Relaxed structures from a DFT study of gaseous MoCp2Br; name: bromobis(cyclopentadienyl)molybdenum

They can include metastable forms and fragments. An ion may have rearranged or come apart. Learned potentials proposed many of the starting structures.

The neutral form of MoCp2Br (1 Br, 10 C, 10 H and 1 Mo atoms, doublet), relaxed in ωB97X-D3(BJ):
22
pbc="F F F"
Mo -0.292 0.246 0.19
C 1.022 2.128 0.49
C 0.332 2.265 -0.756
C 0.732 1.216 -1.614
C 1.674 0.42 -0.879
C 1.86 0.992 0.424
H 0.871 2.759 1.363
H -0.425 3.015 -0.975
H 0.416 1.066 -2.645
H 2.214 -0.438 -1.272
H 2.541 0.643 1.197
C -0.017 -1.814 1.151
C 0.11 -1.912 -0.276
C -1.148 -1.586 -0.886
C -2.038 -1.276 0.166
C -1.348 -1.416 1.411
H 0.748 -2.041 1.891
H 0.997 -2.25 -0.806
H -1.383 -1.612 -1.948
H -3.062 -0.925 0.052
H -1.766 -1.19 2.39
Br -2.038 1.711 1.331

The cation of MoCp2Br (1 Br, 10 C, 10 H and 1 Mo atoms, charge +1, singlet), relaxed in ωB97X-D3(BJ):
22
pbc="F F F"
Mo 0.24 -0.434 0.082
C 1.484 1.276 -0.768
C 2.384 0.485 -0.006
C 1.965 0.494 1.349
C 0.795 1.292 1.46
C 0.524 1.807 0.152
H 1.563 1.501 -1.83
H 3.218 -0.091 -0.407
H 2.425 -0.073 2.158
H 0.262 1.533 2.379
H -0.242 2.539 -0.089
C -1.271 -0.429 -1.621
C -1.267 -1.756 -1.112
C -1.697 -1.728 0.24
C -1.979 -0.384 0.601
C -1.753 0.412 -0.568
H -1.038 -0.129 -2.641
H -0.923 -2.64 -1.648
H -1.737 -2.587 0.909
H -2.372 -0.041 1.557
H -1.978 1.471 -0.662
Br 1.397 -2.52 0.467

The anion of MoCp2Br (1 Br, 10 C, 10 H and 1 Mo atoms, charge -1, singlet), relaxed in ωB97X-D3(BJ):
22
pbc="F F F"
Mo -0.134 0.172 0.324
C 0.9 2.232 0.324
C 0.109 2.13 -0.857
C 0.623 1.001 -1.58
C 1.726 0.446 -0.837
C 1.91 1.226 0.356
H 0.709 2.935 1.132
H -0.688 2.803 -1.168
H 0.274 0.664 -2.556
H 2.357 -0.385 -1.151
H 2.685 1.102 1.109
C -0.233 -1.966 1.166
C 0.116 -1.953 -0.228
C -0.99 -1.401 -0.97
C -2.036 -1.066 -0.045
C -1.539 -1.402 1.247
H 0.36 -2.362 1.988
H 1.035 -2.356 -0.652
H -1.052 -1.312 -2.054
H -3.023 -0.673 -0.284
H -2.057 -1.186 2.179
Br -1.051 1.352 2.556
